Relaxed crystal structures

HfAl8C7 (R-3m), relaxed in r2SCAN:
{"group": "R-3m", "cell": {"a": 3.334, "c": 57.758}, "sites": [["Hf", "3a", 0, 0, 0], ["Al", "6c", 0, 0, 0.3731], ["Al", "6c", 0, 0, 0.2545], ["Al", "6c", 0, 0, 0.4438], ["Al", "6c", 0, 0, 0.1839], ["C", "6c", 0, 0, 0.31], ["C", "6c", 0, 0, 0.4064], ["C", "6c", 0, 0, 0.217], ["C", "3b", 0, 0, 0.5]]}

HfAl4C4 (R-3m), relaxed in r2SCAN:
{"group": "R-3m", "cell": {"a": 3.328, "c": 32.93}, "sites": [["Hf", "3a", 0, 0, 0], ["Al", "6c", 0, 0, 0.2636], ["Al", "6c", 0, 0, 0.1392], ["C", "6c", 0, 0, 0.3743], ["C", "6c", 0, 0, 0.2049]]}

HfAl4C4 (P63mc), relaxed in r2SCAN:
{"group": "P6_3mc", "cell": {"a": 3.331, "c": 21.905}, "sites": [["Hf", "2b", "1/3", "2/3", 0], ["Al", "2b", "1/3", "2/3", 0.6049], ["Al", "2a", 0, 0, 0.2076], ["Al", "2b", "1/3", "2/3", 0.7907], ["Al", "2a", 0, 0, 0.3951], ["C", "2a", 0, 0, 0.0623], ["C", "2b", "1/3", "2/3", 0.6929], ["C", "2a", 0, 0, 0.3074], ["C", "2b", "1/3", "2/3", 0.4392]]}
